Relaxed structures: R-3m NaRhO2(0001) on R3m MoS2(0001)

2 cells of NaRhO2(0001) on 2 of MoS2(0001), with [11-20] along [1-210]; the film is strained by +2.1% and +2.1% in the plane and −2.1% along its normal. The learned potential PET-MAD placed the film on the substrate, for up to three pairs of terminations. DFT then relaxed up to 6 Å on each side of the interface, with the rest of the substrate held and the rest of the film rigid, and the same atoms of each slab alone.

The interface (8 Mo, 8 Na, 16 O, 8 Rh and 16 S atoms), relaxed in r2SCAN+rVV10:
56
Lattice="3.1776 0 0 0 5.5037 0 0 0 57.6" pbc="T T F"
S 1.587 0.926 7.142
S 3.175 3.678 7.142
Mo 3.175 0.008 8.696
Mo 1.586 2.76 8.696
S 1.587 0.927 10.25
S 3.176 3.679 10.25
S 0 0 13.285
S 1.589 2.752 13.285
Mo 0 1.835 14.839
Mo 1.589 4.586 14.839
S 0 0 16.395
S 1.589 2.752 16.395
S 0 1.835 19.488
S 1.589 4.586 19.488
Mo 1.589 0.917 21.042
Mo 0 3.669 21.042
S 0 1.835 22.597
S 1.589 4.586 22.597
S 1.592 0.913 25.644
S 0.003 3.668 25.632
Mo 1.592 2.764 27.188
Mo 0.003 5.486 27.196
S 1.592 0.919 28.742
S 0.003 3.663 28.753
Na 0.001 1.789 31.073
O 1.589 2.706 32.423
O 0 5.487 32.462
Rh 1.589 0.879 33.409
Rh 0.001 3.649 33.377
O 0.001 1.818 34.381
O 1.589 4.544 34.374
Na 1.59 2.723 35.871
Na 3.177 5.474 35.872
O 1.589 0.889 37.37
O 0 3.641 37.37
Rh 0 1.805 38.357
Rh 1.589 4.557 38.357
O 1.589 2.721 39.345
O 0 5.473 39.345
Na 1.589 0.887 40.831
Na 0 3.639 40.831
O 0 1.806 42.318
O 1.589 4.558 42.318
Rh 1.589 2.722 43.305
Rh 0 5.474 43.305
O 1.589 0.887 44.293
O 0 3.639 44.293
Na 0.003 1.806 45.764
Na 1.59 4.556 45.766
O 1.587 2.704 47.233
O 3.175 5.49 47.242
Rh 3.176 3.648 48.208
Rh 1.587 0.871 48.257
O 1.587 4.542 49.196
O 3.176 1.817 49.252
Na 1.59 2.752 50.495

The strained slab of R-3m NaRhO2(0001) alone (8 Na, 16 O and 8 Rh atoms), relaxed in r2SCAN+rVV10:
32
Lattice="3.1776 0 0 0 5.5037 0 0 0 33.6" pbc="T T F"
Na 3.176 1.797 7.139
O 1.587 2.718 8.363
O 3.176 5.485 8.398
Rh 3.176 3.656 9.347
Rh 1.588 0.881 9.375
O 1.588 4.552 10.346
O 3.176 1.819 10.355
Na 1.587 2.725 11.842
Na 3.176 5.48 11.845
O 1.587 0.892 13.339
O 3.176 3.644 13.339
Rh 3.175 1.809 14.325
Rh 1.587 4.561 14.325
O 1.587 2.725 15.314
O 3.176 5.477 15.314
Na 1.587 0.891 16.8
Na 3.176 3.643 16.8
O 3.176 1.81 18.286
O 1.587 4.562 18.286
Rh 1.587 2.726 19.273
Rh 3.175 5.478 19.273
O 1.587 0.89 20.262
O 3.176 3.642 20.262
Na 0.001 1.81 21.733
Na 1.588 4.56 21.735
O 1.585 2.708 23.202
O 3.173 5.494 23.211
Rh 1.585 0.875 24.226
Rh 3.174 3.652 24.176
O 3.174 1.821 25.221
O 1.585 4.546 25.164
Na 1.589 2.756 26.464
